Relaxed point defects in HoNi2Al5 (Immm)

Each is one defect in a periodic cell, named by the atoms that it adds and removes. Nearby atoms may have rearranged, and its site needn't be the most stable one. Unless it was free, the lattice is the bulk crystal's, which may come from another functional.

One interstitial Be atom (Al40BeHo8Ni16), relaxed in r2SCAN with the lattice free:
65
Lattice="-7.8752 7.0849 0 0 -7.0849 9.2615 15.7505 -14.1697 18.523" pbc="T T T"
Al -5.928 4.879 1.416
Ni -1.959 0 2.33
Ni -3.98 3.538 2.262
Al 0.002 -1.338 3.141
Al -3.982 1.31 3.117
Al -1.98 0.014 4.619
Ho -5.986 3.536 4.619
Al 0.002 -1.338 6.097
Al -3.982 1.31 6.121
Ni -1.959 0 6.907
Ni 0.002 -3.548 7.023
Ni 3.896 -3.547 6.976
Al 1.948 -4.888 7.82
Al -1.944 -2.206 7.821
Al 1.948 -2.206 7.821
Al 3.939 -3.547 9.25
Ho -3.936 -0.003 9.25
Al 0.002 -3.548 9.331
Ho 0.002 -0.003 9.251
Al -1.973 -4.87 10.762
Al 1.976 -4.87 10.762
Al -1.973 -2.224 10.761
Al 1.976 -2.224 10.761
Ni 1.962 -7.085 11.592
Ni 5.915 -7.095 11.593
Ni 0.002 -3.547 11.682
Al 3.891 -8.402 12.376
Al 3.985 -5.775 12.379
Al 7.877 -8.424 12.452
Al 0.002 -5.757 12.451
Al 1.984 -7.071 13.88
Al 5.893 -7.11 13.88
Be 0.002 -3.558 13.88
Ho -2.483 -3.538 13.88
Ho 2.486 -3.538 13.88
Al 7.877 -8.424 15.309
Al 0.002 -5.757 15.31
Al 3.891 -8.402 15.385
Al 3.985 -5.775 15.382
Ni 7.877 -10.632 16.079
Ni 1.962 -7.085 16.169
Ni 5.915 -7.095 16.168
Al 5.902 -11.955 16.999
Al 9.852 -11.955 16.999
Al 5.903 -9.309 17
Al 9.851 -9.309 17
Al 7.877 -10.632 18.429
Al 11.815 -10.632 18.511
Ho 3.939 -7.088 18.511
Ho 7.877 -7.088 18.51
Al 5.931 -11.973 19.941
Al 9.823 -11.973 19.941
Al 5.931 -9.291 19.939
Ni 7.877 -10.633 20.738
Ni 3.983 -10.632 20.785
Ni 9.838 -14.179 20.854
Al 11.863 -15.487 21.637
Al 7.877 -12.842 21.665
Al 9.861 -14.195 23.142
Ho 5.99 -10.634 23.142
Al 11.863 -15.487 24.647
Al 7.877 -12.842 24.618
Ni 9.838 -14.179 25.429
Ni 11.858 -17.717 25.499
Al 13.806 -19.058 26.343
